Relaxed structures: Fd-3m LiZn(111) on C2/m NbTe2(20-1)

7 cells of LiZn(111) on 3 of NbTe2(20-1), with [12-3] along [010]; the film is strained by −1.1% and −2.9% in the plane and +0.8% along its normal. The learned potential PET-MAD placed the film on the substrate, for up to three pairs of terminations. DFT then relaxed up to 6 Å on each side of the interface, with the rest of the substrate held and the rest of the film rigid, and the same atoms of each slab alone.

The interface (56 Li, 18 Nb, 36 Te and 56 Zn atoms), relaxed in r2SCAN+rVV10:
166
Lattice="-11.0349 0 0 -5.5174 -9.7356 0 0 0 40.32" pbc="T T F"
Te -11.04 -4.24 7.296
Te -7.362 -4.24 7.296
Te -3.683 -4.24 7.296
Te -9.196 -1.142 7.259
Te -5.518 -1.142 7.259
Te -1.839 -1.142 7.259
Te -12.878 -7.592 7.784
Te -9.199 -7.592 7.784
Te -5.521 -7.592 7.784
Nb -9.202 -3.236 9.223
Nb -5.524 -3.236 9.223
Nb -1.845 -3.236 9.223
Nb -11.033 -0.468 9.176
Nb -7.354 -0.468 9.176
Nb -3.676 -0.468 9.176
Nb -11.038 -6.013 9.295
Nb -7.36 -6.013 9.295
Nb -3.682 -6.013 9.295
Te -14.717 -8.621 10.65
Te -11.039 -8.621 10.65
Te -7.361 -8.621 10.65
Te -11.038 -2.27 11.141
Te -7.36 -2.27 11.141
Te -3.682 -2.27 11.141
Te -12.877 -5.327 11.199
Te -9.198 -5.327 11.199
Te -5.52 -5.327 11.199
Te -5.505 -7.876 13.921
Te -12.916 -7.819 13.921
Te -9.252 -7.838 13.921
Te -5.595 -1.127 14.035
Te -9.162 -1.131 14.055
Te -1.852 -1.087 14.123
Te -7.332 -4.467 14.447
Te -3.698 -4.476 14.466
Te -11.019 -4.443 14.489
Nb -14.736 -7.114 15.84
Nb -11.105 -7.071 15.798
Nb -7.356 -7.135 15.773
Nb -9.085 -2.909 16.039
Nb -5.521 -2.892 16.04
Nb -1.896 -2.943 16.004
Nb -10.875 -0.17 16.025
Nb -3.873 -0.187 15.961
Nb -7.386 -0.079 16.06
Te -9.182 -5.553 17.272
Te -12.943 -5.527 17.335
Te -5.578 -5.535 17.286
Te -7.396 -8.919 17.77
Te -11.013 -8.724 17.919
Te -11.006 -2.416 17.945
Te -14.786 -8.768 17.998
Te -3.63 -2.193 17.981
Te -7.301 -2.116 18.035
Li -5.452 -3.73 19.227
Li -8.686 -4.008 19.443
Li -8.953 -7.309 19.485
Li -4.881 -6.501 19.7
Li -0.298 -0.442 19.667
Li -12.855 -9.368 19.78
Li -12.067 -4.988 19.778
Zn -10.629 -2.992 20.921
Zn -6.677 -1.884 20.936
Zn -2.765 -0.296 20.929
Zn -15.212 -8.663 20.99
Zn -11.335 -7.338 20.952
Zn -7.361 -5.835 21.022
Zn -3.46 -4.479 21.021
Zn -6.608 -8.166 21.51
Zn -9.83 -5.402 21.52
Zn -13.685 -6.798 21.603
Zn -10.649 -9.634 21.682
Zn -1.925 -2.607 21.707
Zn -9.018 -1.239 21.707
Zn -5.833 -4.082 21.787
Li -8.987 -7.706 22.399
Li -8.255 -3.597 22.424
Li -4.306 -2.182 22.408
Li -11.4 -0.716 22.441
Li -12.963 -9.113 22.489
Li -5.02 -6.375 22.498
Li -12.149 -4.922 22.491
Li -10.591 -3.047 23.45
Li -6.664 -1.714 23.439
Li -2.733 -0.325 23.445
Li -15.307 -8.67 23.489
Li -11.37 -7.268 23.466
Li -7.429 -5.859 23.515
Li -3.499 -4.444 23.516
Zn -9.815 -5.379 24.245
Zn -10.603 -9.579 24.325
Zn -6.664 -8.185 24.258
Zn -13.757 -6.777 24.284
Zn -5.872 -3.99 24.322
Zn -1.922 -2.604 24.336
Zn -9.014 -1.226 24.333
Zn -12.985 -9.081 25.152
Zn -9.044 -7.691 25.152
Zn -5.103 -6.3 25.152
Zn -12.197 -4.909 25.152
Zn -8.256 -3.518 25.152
Zn -4.315 -2.127 25.152
Zn -11.409 -0.736 25.152
Li -15.35 -8.618 26.037
Li -11.409 -7.227 26.037
Li -7.468 -5.836 26.037
Li -3.527 -4.446 26.037
Li -10.621 -3.055 26.037
Li -6.68 -1.664 26.037
Li -2.739 -0.273 26.037
Li -10.618 -9.546 26.917
Li -6.677 -8.155 26.917
Li -13.771 -6.764 26.917
Li -9.83 -5.373 26.917
Li -5.889 -3.983 26.917
Li -1.948 -2.592 26.917
Li -9.042 -1.201 26.917
Zn -12.983 -9.082 27.803
Zn -9.042 -7.692 27.803
Zn -5.101 -6.301 27.803
Zn -12.195 -4.91 27.803
Zn -8.254 -3.519 27.803
Zn -4.313 -2.128 27.803
Zn -11.407 -0.738 27.803
Zn -15.36 -8.61 28.706
Zn -11.419 -7.219 28.706
Zn -7.478 -5.829 28.706
Zn -3.537 -4.438 28.706
Zn -10.631 -3.047 28.706
Zn -6.69 -1.656 28.706
Zn -2.749 -0.265 28.706
Li -10.639 -9.532 29.44
Li -6.698 -8.141 29.44
Li -13.791 -6.75 29.44
Li -9.851 -5.359 29.44
Li -5.909 -3.969 29.44
Li -1.968 -2.578 29.44
Li -9.062 -1.187 29.44
Li -13.01 -9.063 30.43
Li -9.069 -7.672 30.43
Li -5.128 -6.281 30.43
Li -12.222 -4.891 30.43
Li -8.28 -3.5 30.43
Li -4.34 -2.109 30.43
Li -11.433 -0.718 30.43
Zn -15.381 -8.597 31.432
Zn -11.44 -7.206 31.432
Zn -7.499 -5.815 31.432
Zn -3.558 -4.425 31.432
Zn -10.652 -3.034 31.432
Zn -6.711 -1.643 31.432
Zn -2.77 -0.252 31.432
Zn -10.665 -9.515 31.936
Zn -6.724 -8.124 31.936
Zn -13.818 -6.734 31.936
Zn -9.877 -5.343 31.936
Zn -5.936 -3.952 31.936
Zn -1.995 -2.561 31.936
Zn -9.089 -1.17 31.936
Li -13.044 -9.043 33.142
Li -9.103 -7.653 33.142
Li -5.162 -6.262 33.142
Li -12.256 -4.871 33.142
Li -8.315 -3.48 33.142
Li -4.374 -2.09 33.142
Li -0.433 -0.699 33.142

The strained slab of Fd-3m LiZn(111) alone (56 Li and 56 Zn atoms), relaxed in r2SCAN+rVV10:
112
Lattice="-11.0349 0 0 -5.5174 -9.7356 0 0 0 26.88" pbc="T T F"
Li -12.944 -9.091 6.682
Li -9.003 -7.7 6.682
Li -5.062 -6.31 6.682
Li -12.156 -4.919 6.682
Li -8.215 -3.528 6.682
Li -4.274 -2.137 6.682
Li -11.368 -0.746 6.682
Zn -15.327 -8.618 7.881
Zn -11.386 -7.227 7.881
Zn -7.445 -5.837 7.881
Zn -3.504 -4.446 7.881
Zn -10.598 -3.055 7.881
Zn -6.657 -1.664 7.881
Zn -2.716 -0.273 7.881
Zn -10.618 -9.546 8.436
Zn -6.676 -8.155 8.436
Zn -13.77 -6.764 8.436
Zn -9.829 -5.373 8.436
Zn -5.888 -3.982 8.436
Zn -1.947 -2.592 8.436
Zn -9.041 -1.201 8.436
Li -12.974 -9.073 9.464
Li -9.033 -7.682 9.464
Li -5.092 -6.291 9.464
Li -12.186 -4.901 9.464
Li -8.245 -3.51 9.464
Li -4.304 -2.119 9.464
Li -11.398 -0.728 9.464
Li -15.347 -8.602 10.418
Li -11.406 -7.212 10.418
Li -7.465 -5.821 10.418
Li -3.524 -4.43 10.418
Li -10.618 -3.039 10.418
Li -6.677 -1.649 10.418
Li -2.736 -0.258 10.418
Zn -10.624 -9.524 11.192
Zn -6.682 -8.133 11.192
Zn -13.776 -6.742 11.192
Zn -9.835 -5.351 11.192
Zn -5.894 -3.961 11.192
Zn -1.953 -2.57 11.192
Zn -9.047 -1.179 11.192
Zn -13.009 -9.045 12.115
Zn -9.068 -7.655 12.115
Zn -5.127 -6.264 12.115
Zn -12.221 -4.873 12.115
Zn -8.28 -3.482 12.115
Zn -4.339 -2.091 12.115
Zn -0.398 -0.701 12.115
Li -15.374 -8.582 13
Li -11.433 -7.191 13
Li -7.492 -5.8 13
Li -3.551 -4.41 13
Li -10.645 -3.019 13
Li -6.704 -1.628 13
Li -2.763 -0.237 13
Li -10.643 -9.51 13.88
Li -6.701 -8.119 13.88
Li -13.795 -6.728 13.88
Li -9.854 -5.338 13.88
Li -5.913 -3.947 13.88
Li -1.972 -2.556 13.88
Li -9.066 -1.165 13.88
Zn -13.007 -9.047 14.765
Zn -9.066 -7.656 14.765
Zn -5.125 -6.265 14.765
Zn -12.219 -4.874 14.765
Zn -8.278 -3.483 14.765
Zn -4.337 -2.093 14.765
Zn -11.431 -0.702 14.765
Zn -15.384 -8.574 15.669
Zn -11.443 -7.183 15.669
Zn -7.502 -5.793 15.669
Zn -3.561 -4.402 15.669
Zn -10.655 -3.011 15.669
Zn -6.714 -1.62 15.669
Zn -2.773 -0.229 15.669
Li -10.663 -9.496 16.403
Li -6.722 -8.105 16.403
Li -13.816 -6.714 16.403
Li -9.875 -5.323 16.403
Li -5.934 -3.933 16.403
Li -1.992 -2.542 16.403
Li -9.086 -1.151 16.403
Li -13.034 -9.027 17.392
Li -9.093 -7.636 17.392
Li -5.152 -6.245 17.392
Li -12.246 -4.855 17.392
Li -8.305 -3.464 17.392
Li -4.364 -2.073 17.392
Li -0.423 -0.682 17.392
Zn -15.405 -8.561 18.395
Zn -11.464 -7.17 18.395
Zn -7.523 -5.779 18.395
Zn -3.582 -4.389 18.395
Zn -10.676 -2.998 18.395
Zn -6.735 -1.607 18.395
Zn -2.794 -0.216 18.395
Zn -10.69 -9.479 18.898
Zn -6.749 -8.088 18.898
Zn -13.842 -6.698 18.898
Zn -9.901 -5.307 18.898
Zn -5.96 -3.916 18.898
Zn -2.019 -2.525 18.898
Zn -9.113 -1.135 18.898
Li -13.069 -9.008 20.105
Li -9.127 -7.617 20.105
Li -5.186 -6.226 20.105
Li -12.28 -4.835 20.105
Li -8.339 -3.444 20.105
Li -4.398 -2.054 20.105
Li -0.457 -0.663 20.105
